Relaxed surfaces of Al5LiSb5I (Pmn21)

Miller indices refer to the conventional cell with roughly a = 4.4 Å, b = 52.7 Å, c = 6.2 Å. A slab's termination, or an adsorbate's site, needn't be the most stable one. Unless it was free, the lattice is the bulk crystal's, which may come from another functional.

A (010) slab (20 Al, 4 I, 4 Li and 20 Sb atoms), relaxed in r2SCAN+rVV10 with the first 40 atoms held:
48
Lattice="4.3589 0 0 0 6.1724 0 0 0 64.815" pbc="T T F"
Al 0 0.217 11.55
Sb 2.179 4.844 11.586
Sb 0 1.732 13.75
Al 2.179 3.274 13.755
Al 0 0.19 15.926
Sb 2.179 4.822 15.927
Sb 0 1.734 18.101
Al 2.179 3.274 18.1
Al 0 0.188 20.275
Sb 2.179 4.821 20.274
Sb 0 1.734 22.449
Al 2.179 3.274 22.448
Al 0 0.188 24.623
Sb 2.179 4.82 24.622
Sb 0 1.734 26.797
Al 2.179 3.274 26.797
Al 0 0.187 28.971
Sb 2.179 4.82 28.971
Sb 0 1.734 31.145
Al 2.179 3.274 31.145
Al 0 0.187 33.319
Sb 2.179 4.82 33.319
Sb 0 1.734 35.493
Al 2.179 3.274 35.493
Al 0 0.188 37.667
Sb 2.179 4.82 37.667
Sb 0 1.734 39.841
Al 2.179 3.274 39.841
Al 0 0.187 42.015
Sb 2.179 4.82 42.015
Sb 0 1.736 44.188
Al 2.179 3.276 44.19
Al 0 0.188 46.361
Sb 2.179 4.818 46.366
Sb 0 1.758 48.529
Al 2.179 3.303 48.566
Al 0 6.151 50.49
Sb 2.179 4.705 50.815
I 0 1.39 52.94
Li 2.179 3.07 52.976
I 2.179 4.323 7.093
Li 0 5.833 7.512
Sb 0 1.634 9.314
Al 2.179 3.085 9.595
I 2.179 4.442 55.329
Li 0 6.084 55.341
Li 2.179 2.639 57.317
I 0 1.204 57.743

A (010) slab (20 Al, 4 I, 4 Li and 20 Sb atoms), relaxed in r2SCAN+rVV10:
48
Lattice="4.3589 0 0 0 6.1724 0 0 0 64.9022" pbc="T T F"
I 0 1.222 7.013
Li 2.179 2.561 7.7
Li 0 0.058 9.459
I 2.179 4.527 9.615
Sb 0 1.635 11.691
Al 2.179 3.083 12.036
Al 0 0.231 13.941
Sb 2.179 4.86 13.995
Sb 0 1.746 16.143
Al 2.179 3.288 16.158
Al 0 0.205 18.32
Sb 2.179 4.837 18.328
Sb 0 1.749 20.496
Al 2.179 3.289 20.499
Al 0 0.204 22.67
Sb 2.179 4.836 22.671
Sb 0 1.75 24.844
Al 2.179 3.29 24.845
Al 0 0.205 27.018
Sb 2.179 4.837 27.018
Sb 0 1.751 29.191
Al 2.179 3.291 29.191
Al 0 0.205 31.364
Sb 2.179 4.838 31.364
Sb 0 1.751 33.538
Al 2.179 3.291 33.538
Al 0 0.205 35.711
Sb 2.179 4.837 35.711
Sb 0 1.751 37.885
Al 2.179 3.291 37.885
Al 0 0.204 40.057
Sb 2.179 4.836 40.058
Sb 0 1.75 42.231
Al 2.179 3.29 42.232
Al 0 0.202 44.403
Sb 2.179 4.835 44.406
Sb 0 1.751 46.574
Al 2.179 3.291 46.582
Al 0 0.202 48.744
Sb 2.179 4.832 48.759
Sb 0 1.774 50.908
Al 2.179 3.317 50.961
Al 0 6.169 52.866
Sb 2.179 4.721 53.211
I 0 1.441 55.288
Li 2.179 3.144 55.443
Li 0 5.647 57.202
I 2.179 4.308 57.889

A (041) slab (80 Al, 16 I, 16 Li and 80 Sb atoms), relaxed in r2SCAN+rVV10 with the first 66 atoms held:
192
Lattice="8.7177 0 0 0 58.2816 0 0 0 25.4624" pbc="T T F"
Li 2.179 28.363 10.993
Li 6.538 28.363 10.993
Li 0 20.753 11.145
Li 4.359 20.753 11.145
Al 0 35.749 11.172
Al 4.359 35.749 11.172
Al 2.179 42.962 11.205
Al 6.538 42.962 11.205
Al 0 50.177 11.238
Al 4.359 50.177 11.238
Al 0 6.327 11.304
Al 4.359 6.327 11.304
Al 2.179 13.54 11.337
Al 6.538 13.54 11.337
I 0 23.48 11.327
I 4.359 23.48 11.327
Al 2.179 57.393 11.27
Al 6.538 57.393 11.27
Sb 2.179 31.013 11.559
Sb 6.538 31.013 11.559
Sb 0 38.373 11.654
Sb 4.359 38.373 11.654
Sb 2.179 45.587 11.685
Sb 6.538 45.587 11.685
Sb 0 52.802 11.718
Sb 4.359 52.802 11.718
Sb 2.179 1.736 11.75
Sb 6.538 1.736 11.75
Sb 0 8.951 11.783
Sb 4.359 8.951 11.783
Sb 2.179 16.17 11.841
Sb 6.538 16.17 11.841
Al 0 31.92 12.731
Al 4.359 31.92 12.731
Li 2.179 24.039 12.841
Li 6.538 24.039 12.841
Al 2.179 39.023 13.05
Al 6.538 39.023 13.05
Al 0 2.388 13.145
Al 4.359 2.388 13.145
Al 0 46.238 13.08
Al 4.359 46.238 13.08
Al 2.179 53.454 13.112
Al 6.538 53.454 13.112
Al 2.179 9.603 13.178
Al 6.538 9.603 13.178
Al 0 16.857 13.225
Al 4.359 16.857 13.225
I 2.179 26.754 13.203
I 6.538 26.754 13.203
Sb 0 19.488 13.542
Sb 4.359 19.488 13.542
Sb 0 34.45 13.513
Sb 4.359 34.45 13.513
Sb 2.179 41.648 13.527
Sb 6.538 41.648 13.527
Sb 0 5.012 13.625
Sb 4.359 5.012 13.625
Sb 0 48.863 13.56
Sb 4.359 48.863 13.56
Sb 2.179 56.079 13.592
Sb 6.538 56.079 13.592
Sb 2.179 12.228 13.66
Sb 6.538 12.228 13.66
Li 0 27.558 14.603
Li 4.359 27.558 14.603
I 2.263 24.166 7.168
I 6.639 24.222 7.212
Sb 2.186 39.454 7.638
Li 0.121 25.667 7.749
Sb 6.627 39.318 7.711
Sb 4.392 46.541 7.74
Sb 8.677 46.516 7.704
Sb 2.214 53.739 7.735
Sb 4.396 2.68 7.807
Sb 8.681 2.668 7.765
Sb 2.214 9.869 7.786
Sb 6.499 9.875 7.825
Sb 4.395 17.013 7.824
Sb 8.692 17.024 7.832
Li 4.428 25.652 7.753
Sb 4.105 31.752 7.778
Sb 0.065 32.042 7.794
Sb 6.499 53.745 7.773
Al 3.158 37.129 8.115
Al 5.736 36.968 8.273
Al 0.88 44.183 8.308
Al 3.47 44.2 8.295
Al 1.285 51.409 8.333
Al 0.893 0.339 8.364
Al 3.484 0.338 8.389
Al 1.286 7.537 8.382
Al 7.412 7.533 8.405
Al 0.889 14.676 8.439
Al 7.412 51.405 8.356
Al 3.487 14.667 8.455
Al 1.938 30.35 8.6
Al 6.439 32.217 9.206
Al 0.062 39.597 9.241
Al 4.396 39.664 9.197
Al 2.158 46.862 9.221
Al 6.558 2.948 9.33
Al 2.162 3.008 9.283
Al 0.014 10.185 9.306
Al 2.188 17.247 9.33
I 0.121 27.837 9.303
Al 6.554 46.802 9.266
Al 4.34 54.017 9.298
Al 0.014 54.076 9.251
Al 4.339 10.122 9.353
Al 6.539 17.165 9.357
Al 2.174 32.795 9.375
Li 6.536 22.911 9.463
Li 2.194 22.956 9.476
I 4.376 27.56 9.542
I 2.187 20.128 9.635
I 6.531 20.097 9.631
Sb 6.539 34.951 9.782
Sb 2.155 35.337 9.78
Sb 8.699 42.246 9.864
Sb 4.385 42.275 9.861
Sb 2.2 49.481 9.896
Sb 6.517 49.454 9.893
Sb 4.38 56.669 9.926
Sb 8.697 56.694 9.93
Sb 2.2 5.625 9.964
Sb 6.518 5.598 9.961
Sb 4.38 12.762 10.019
Sb 8.695 12.789 10.015
Al 2.127 19.777 15.029
Al 6.59 19.771 15.03
Al 6.551 34.781 15.019
Al 2.169 34.998 15.041
Al 4.402 42.046 14.991
Al 8.665 42.199 15.01
Al 6.496 49.266 15.022
Al 2.231 49.421 15.042
Al 6.495 5.418 15.086
Al 2.231 5.575 15.106
Al 8.673 12.645 15.124
Al 4.412 12.8 15.143
I 4.253 30.362 15.102
I 8.694 30.354 15.091
Al 4.401 56.482 15.054
Al 8.666 56.637 15.075
I 2.157 22.634 15.313
I 6.512 22.634 15.312
Sb 6.549 37.475 15.274
Sb 4.348 44.711 15.336
Sb 4.349 0.864 15.403
Sb 6.533 8.081 15.433
Sb 2.187 37.762 15.432
Sb 6.548 51.929 15.37
Sb 0.001 15.298 15.468
Sb 8.713 44.956 15.491
Sb 2.184 52.174 15.524
Sb 8.713 1.109 15.557
Sb 2.176 8.328 15.588
Sb 4.362 15.538 15.614
Al 4.506 38.794 16.243
Al 8.588 38.81 16.231
Al 2.301 2.198 16.338
Al 2.301 46.043 16.274
Al 6.401 46.011 16.303
Al 4.496 53.231 16.337
Al 8.596 53.261 16.306
Al 6.401 2.167 16.37
Al 4.485 9.409 16.383
Al 8.583 9.393 16.39
Al 2.053 16.624 16.4
Al 6.669 16.622 16.412
Li 4.324 24.036 16.412
Li 8.677 24.029 16.411
Li 6.472 31.322 16.355
Li 2.089 31.577 16.356
I 0.093 26.473 17.03
I 4.454 26.482 17.029
Al 4.35 33.941 17.247
Sb 6.828 33.788 17.44
Sb 5.081 41.05 17.426
Sb 8.01 41.075 17.404
Sb 2.887 48.305 17.443
Sb 5.82 4.433 17.528
Sb 2.886 4.459 17.508
Sb 5.068 11.674 17.541
Sb 1.466 18.91 17.522
Sb 7.256 18.913 17.524
Sb 1.883 34.077 17.5
Sb 5.82 48.278 17.462
Sb 5.077 55.496 17.496
Sb 8.01 55.522 17.476
Sb 8.001 11.648 17.565

A (041) slab (80 Al, 16 I, 16 Li and 80 Sb atoms), relaxed in r2SCAN+rVV10 with the first 66 atoms held:
192
Lattice="8.7177 0 0 0 58.2816 0 0 0 25.4624" pbc="T T F"
Li 2.179 28.363 10.993
Li 6.538 28.363 10.993
Li 0 20.753 11.145
Li 4.359 20.753 11.145
Al 0 35.749 11.172
Al 4.359 35.749 11.172
Al 2.179 42.962 11.205
Al 6.538 42.962 11.205
Al 0 50.177 11.238
Al 4.359 50.177 11.238
Al 0 6.327 11.304
Al 4.359 6.327 11.304
Al 2.179 13.54 11.337
Al 6.538 13.54 11.337
I 0 23.48 11.327
I 4.359 23.48 11.327
Al 2.179 57.393 11.27
Al 6.538 57.393 11.27
Sb 2.179 31.013 11.559
Sb 6.538 31.013 11.559
Sb 0 38.373 11.654
Sb 4.359 38.373 11.654
Sb 2.179 45.587 11.685
Sb 6.538 45.587 11.685
Sb 0 52.802 11.718
Sb 4.359 52.802 11.718
Sb 2.179 1.736 11.75
Sb 6.538 1.736 11.75
Sb 0 8.951 11.783
Sb 4.359 8.951 11.783
Sb 2.179 16.17 11.841
Sb 6.538 16.17 11.841
Al 0 31.92 12.731
Al 4.359 31.92 12.731
Li 2.179 24.039 12.841
Li 6.538 24.039 12.841
Al 2.179 39.023 13.05
Al 6.538 39.023 13.05
Al 0 2.388 13.145
Al 4.359 2.388 13.145
Al 0 46.238 13.08
Al 4.359 46.238 13.08
Al 2.179 53.454 13.112
Al 6.538 53.454 13.112
Al 2.179 9.603 13.178
Al 6.538 9.603 13.178
Al 0 16.857 13.225
Al 4.359 16.857 13.225
I 2.179 26.754 13.203
I 6.538 26.754 13.203
Sb 0 19.488 13.542
Sb 4.359 19.488 13.542
Sb 0 34.45 13.513
Sb 4.359 34.45 13.513
Sb 2.179 41.648 13.527
Sb 6.538 41.648 13.527
Sb 0 5.012 13.625
Sb 4.359 5.012 13.625
Sb 0 48.863 13.56
Sb 4.359 48.863 13.56
Sb 2.179 56.079 13.592
Sb 6.538 56.079 13.592
Sb 2.179 12.228 13.66
Sb 6.538 12.228 13.66
Li 0 27.558 14.603
Li 4.359 27.558 14.603
I 2.259 24.165 7.168
I 6.635 24.219 7.211
Sb 2.186 39.443 7.629
Sb 6.629 39.312 7.7
Sb 4.393 46.535 7.73
Sb 8.677 46.511 7.694
Sb 2.215 53.733 7.726
Sb 4.398 2.674 7.796
Sb 8.682 2.664 7.757
Sb 2.214 9.864 7.778
Sb 6.497 9.869 7.814
Sb 4.395 17.013 7.816
Sb 8.691 17.023 7.823
Li 4.425 25.649 7.755
Li 0.117 25.663 7.751
Sb 4.107 31.748 7.782
Sb 0.075 32.032 7.787
Sb 6.498 53.74 7.762
Al 3.163 37.121 8.11
Al 5.739 36.961 8.266
Al 0.881 44.178 8.302
Al 3.469 44.195 8.289
Al 1.284 51.404 8.327
Al 0.894 0.334 8.359
Al 3.484 0.333 8.383
Al 1.285 7.532 8.376
Al 7.412 7.528 8.399
Al 0.89 14.674 8.432
Al 3.487 14.665 8.448
Al 7.412 51.4 8.35
Al 1.938 30.34 8.597
Al 6.449 32.211 9.199
Al 0.063 39.593 9.238
Al 4.397 39.658 9.191
Al 2.159 46.857 9.215
Al 0.013 54.072 9.245
Al 6.558 2.945 9.326
Al 2.164 3.003 9.277
Al 4.339 10.119 9.349
Al 0.013 10.181 9.3
Al 2.188 17.243 9.326
I 0.12 27.83 9.309
Al 6.554 46.799 9.262
Al 4.34 54.014 9.294
Al 6.539 17.159 9.353
Al 2.18 32.79 9.372
Li 6.536 22.908 9.463
Li 2.194 22.953 9.476
I 4.376 27.566 9.536
I 2.187 20.128 9.634
I 6.531 20.097 9.63
Sb 6.541 34.944 9.777
Sb 2.154 35.333 9.778
Sb 8.699 42.243 9.862
Sb 4.385 42.27 9.858
Sb 2.2 49.477 9.893
Sb 6.517 49.451 9.892
Sb 4.38 56.666 9.925
Sb 8.697 56.691 9.927
Sb 2.2 5.622 9.96
Sb 6.518 5.596 9.959
Sb 4.381 12.762 10.015
Sb 8.694 12.788 10.01
Al 2.126 19.779 15.031
Al 6.591 19.773 15.032
Al 6.55 34.795 15.021
Al 2.166 34.984 15.046
Al 4.403 42.049 14.993
Al 8.664 42.203 15.012
Al 6.495 49.267 15.024
Al 2.232 49.425 15.044
Al 6.494 5.42 15.088
Al 2.232 5.578 15.108
Al 8.672 12.646 15.126
Al 4.413 12.803 15.145
I 4.305 30.365 15.103
I 8.695 30.356 15.09
Al 4.402 56.484 15.057
Al 8.665 56.641 15.076
I 2.156 22.64 15.314
I 6.512 22.639 15.313
Sb 6.55 37.486 15.276
Sb 4.348 44.715 15.342
Sb 4.349 0.867 15.408
Sb 6.533 8.084 15.438
Sb 2.188 37.755 15.438
Sb 6.548 51.932 15.375
Sb 0.002 15.3 15.473
Sb 8.713 44.96 15.495
Sb 2.184 52.178 15.528
Sb 8.713 1.113 15.561
Sb 2.176 8.332 15.592
Sb 4.363 15.541 15.617
Al 4.505 38.801 16.246
Al 8.591 38.819 16.234
Al 2.303 2.204 16.342
Li 2.124 31.513 16.34
Al 6.4 46.02 16.305
Al 2.302 46.05 16.277
Al 4.497 53.238 16.34
Al 8.594 53.267 16.311
Al 6.4 2.174 16.372
Al 4.486 9.417 16.384
Al 8.582 9.399 16.395
Al 2.052 16.63 16.402
Al 6.671 16.629 16.414
Li 4.324 24.043 16.409
Li 8.677 24.037 16.409
Li 6.507 31.385 16.383
I 0.089 26.481 17.033
I 4.447 26.488 17.031
Al 4.34 33.946 17.272
Sb 5.082 41.057 17.431
Sb 8.01 41.082 17.41
Sb 2.888 48.313 17.449
Sb 5.818 4.439 17.534
Sb 2.887 4.466 17.513
Sb 5.07 11.68 17.548
Sb 1.465 18.918 17.526
Sb 7.258 18.921 17.529
Sb 6.836 33.87 17.471
Sb 1.85 33.994 17.478
Sb 5.819 48.285 17.468
Sb 5.079 55.503 17.502
Sb 8.01 55.529 17.481
Sb 8 11.654 17.57

A (132) slab (100 Al, 20 I, 20 Li and 100 Sb atoms), relaxed in r2SCAN+rVV10 with the first 89 atoms held:
240
Lattice="10.6816 0 0 -0.0093 53.3316 0 0 0 26.7184" pbc="T T F"
Al 0.104 5.894 11.157
Sb 8.117 5.894 11.16
Sb 4.55 41.652 11.189
Al 7.219 41.652 11.186
I 0.744 28.125 11.443
Sb 4.553 16.836 11.452
Al 7.223 16.831 11.45
Li 3.452 28.251 11.514
Al 0.116 34.985 11.528
Sb 8.126 35.021 11.532
Sb 0.988 52.59 11.482
Al 3.656 52.591 11.48
Al 0.104 10.198 11.773
Sb 8.117 10.198 11.776
Sb 4.55 45.956 11.805
Al 7.219 45.956 11.802
Al 7.102 20.942 11.866
Sb 4.488 21.253 11.991
Sb 0.997 3.563 12.098
Al 3.666 3.564 12.096
Al 0.101 39.32 12.127
Sb 8.113 39.321 12.129
Sb 0.926 32.597 12.342
Al 3.54 32.929 12.31
Al 0.105 14.503 12.391
Sb 8.118 14.501 12.393
Li 7.014 25.656 12.415
I 4.306 25.797 12.382
Sb 4.55 50.26 12.421
Al 7.219 50.26 12.418
Sb 0.997 7.867 12.715
Al 3.666 7.868 12.712
Al 0.099 43.626 12.741
Sb 8.112 43.625 12.744
Sb 4.559 1.233 13.037
Al 7.228 1.233 13.034
Al 0.121 18.831 13.033
Sb 8.131 18.796 13.026
I 4.356 30.341 13.103
Sb 0.991 36.988 13.064
Al 3.661 36.993 13.064
Li 7.105 30.29 13.208
Sb 0.997 12.171 13.331
Al 3.666 12.172 13.328
I 7.918 23.204 13.354
Al 0.099 47.93 13.357
Sb 8.112 47.929 13.36
Li 10.667 23.224 13.469
Sb 4.559 5.537 13.653
Al 7.228 5.537 13.65
Sb 0.993 41.295 13.683
Al 3.661 41.295 13.68
Sb 0.996 16.479 13.945
Al 3.666 16.474 13.944
I 7.868 27.768 13.936
Li 10.576 27.894 14.008
Al 7.24 34.628 14.022
Sb 4.569 34.665 14.025
Al 0.099 52.234 13.973
Sb 8.112 52.233 13.976
Sb 4.56 9.841 14.27
Al 7.228 9.841 14.267
Sb 0.993 45.599 14.298
Al 3.661 45.599 14.296
Al 3.545 20.586 14.359
Sb 0.931 20.896 14.484
Al 0.108 3.207 14.589
Sb 8.121 3.206 14.592
Sb 4.556 38.965 14.623
Al 7.225 38.963 14.62
Sb 8.05 32.24 14.836
Al 10.664 32.573 14.803
Sb 4.561 14.144 14.887
Al 7.229 14.146 14.885
Li 3.457 25.299 14.908
I 0.749 25.44 14.875
Sb 0.993 49.903 14.914
Al 3.661 49.903 14.912
Al 0.108 7.511 15.205
Sb 8.122 7.51 15.208
Sb 4.555 43.268 15.237
Al 7.223 43.269 15.235
Sb 1.002 0.876 15.53
Al 3.67 0.876 15.528
Sb 4.573 18.439 15.52
Al 7.245 18.475 15.526
I 0.799 29.984 15.597
Al 0.104 36.636 15.557
Sb 8.116 36.631 15.557
Sb 7.619 33.423 7.129
Sb 4.503 40.842 7.101
I 0.57 26.709 7.182
Sb 4.54 15.965 7.38
Sb 0.928 51.726 7.459
Sb 7.88 8.751 7.566
Sb 4.377 43.732 7.564
Sb 4.49 18.858 7.729
Li 3.072 26.317 7.715
Sb 7.749 37.545 7.835
Sb 0.867 1.306 7.868
I 0.61 31.179 7.913
Al 9.959 33.526 7.984
Al 6.857 40.037 7.967
Sb 7.792 12.57 8.1
Al 6.915 15.098 8.144
I 4.168 23.912 8.157
Sb 4.196 48.43 8.179
Al 3.307 50.917 8.189
Al 10.218 8.214 8.343
Li 3.283 31.052 8.321
Sb 0.732 5.87 8.508
Al 6.755 44.331 8.453
Al 10.21 37.75 8.634
Al 0.355 46.555 8.56
Li 6.744 24.106 8.663
Sb 8.231 42.14 8.7
Al 3.252 1.89 8.753
I 4.296 28.577 8.832
Al 7.555 4.21 8.919
Al 10.272 12.77 8.894
Sb 8.228 17.225 8.921
Sb 0.854 35.455 8.903
Al 6.675 48.587 8.973
Sb 4.692 53.004 8.994
Sb 0.9 10.457 9.167
Al 6.659 19.321 9.212
Li 6.973 28.741 9.161
Al 3.19 6.122 9.293
Sb 7.87 21.678 9.328
Sb 8.147 46.403 9.289
Al 0.057 42.079 9.407
Al 3.768 39.813 9.477
Sb 4.675 3.953 9.603
Li 10.57 26.166 9.635
Al 7.103 33.432 9.648
Sb 1.052 39.668 9.603
Al 10.668 17.123 9.676
Al 7.205 52.983 9.711
Al 3.451 10.476 9.834
Sb 1.069 14.761 9.849
Al 3.777 14.972 9.756
Sb 4.487 32.945 9.827
Al 3.342 35.274 9.831
I 7.834 26.258 9.854
Al 0.246 50.648 9.86
Sb 8.188 50.573 9.89
Al 7.409 8.225 10.073
Sb 4.634 8.171 10.193
Al 10.207 21.138 10.175
Al 3.682 43.952 10.2
Sb 1.016 44.298 10.264
Al 4.078 19.178 10.377
Al 0.136 1.554 10.488
Al 7.258 37.359 10.498
Sb 4.567 37.473 10.547
Sb 8.152 1.89 10.561
Sb 1.239 19.217 10.581
Li 0.021 30.643 10.626
I 0.701 23.501 10.75
I 7.928 30.768 10.674
Al 7.293 12.511 10.769
Sb 4.6 12.622 10.801
Li 3.598 23.576 10.798
Sb 0.913 48.235 10.804
Al 3.585 48.287 10.834
Li 3.616 29.933 15.595
Sb 8.14 11.789 15.884
Al 0.178 11.93 15.859
I 4.424 22.797 15.885
Sb 4.613 47.527 15.938
Al 7.384 47.714 15.88
Li 7.24 23.076 16.079
Sb 8.286 40.948 16.085
Sb 1.031 5.132 16.231
Al 3.794 5.293 16.155
Sb 8.298 16.139 16.345
Al 0.392 40.864 16.304
I 4.361 27.418 16.43
Sb 4.727 51.887 16.379
Sb 1.006 34.282 16.53
Sb 1.108 9.518 16.639
Al 0.408 16.082 16.586
Li 7.084 27.424 16.588
Al 3.787 34.179 16.639
Sb 8.296 45.278 16.638
Al 7.513 51.842 16.602
Sb 8.253 20.592 16.782
Sb 4.729 2.879 16.941
Al 3.861 9.429 16.898
Al 0.357 45.204 16.922
Al 0.231 20.144 16.952
Al 9.165 33.835 16.984
Al 3.499 38.523 17.085
Al 7.478 2.806 17.204
Sb 0.848 38.474 17.339
Al 3.554 13.678 17.361
Al 6.723 32.027 17.351
Al 0 49.517 17.408
Sb 4.175 31.729 17.503
Al 9.439 9.184 17.639
Li 0.109 25.128 17.637
I 8.042 25.129 17.627
Al 6.676 35.671 17.631
Al 6.259 40.633 17.634
Al 7.041 7.091 17.717
Sb 0.9 13.712 17.655
Al 3.536 42.842 17.723
Sb 8.02 49.488 17.712
Al 6.058 45.556 17.86
Al 10.668 0.483 18.022
Sb 4.4 7.073 17.976
Al 6.787 10.876 18.019
Al 6.308 15.801 17.95
Li 10.357 29.261 18.015
Sb 0.901 42.84 18.004
Al 2.724 51.611 17.96
Al 2.483 3.169 18.146
Al 3.673 18.025 18.079
Al 3.184 46.647 18.074
I 7.731 29.604 18.231
Sb 8.031 0.465 18.317
Sb 0.996 18.029 18.305
Li 3.534 21.719 18.346
Sb 4.265 36.254 18.303
Al 10.299 4.277 18.375
I 0.895 22.391 18.429
Li 3.303 29.07 18.429
Sb 4.337 11.436 18.595
Al 6.541 20.022 18.59
Sb 0.758 47.249 18.635
Sb 7.86 4.846 18.923
Sb 4.167 40.46 18.966
I 1.162 27.407 19.102
Sb 7.776 33.767 19.114
Sb 4.199 15.572 19.233
Sb 0.637 51.459 19.297
Sb 4.336 44.785 19.548
Sb 7.826 8.996 19.568
Sb 0.772 2.428 19.858
Sb 4.549 19.729 20.001
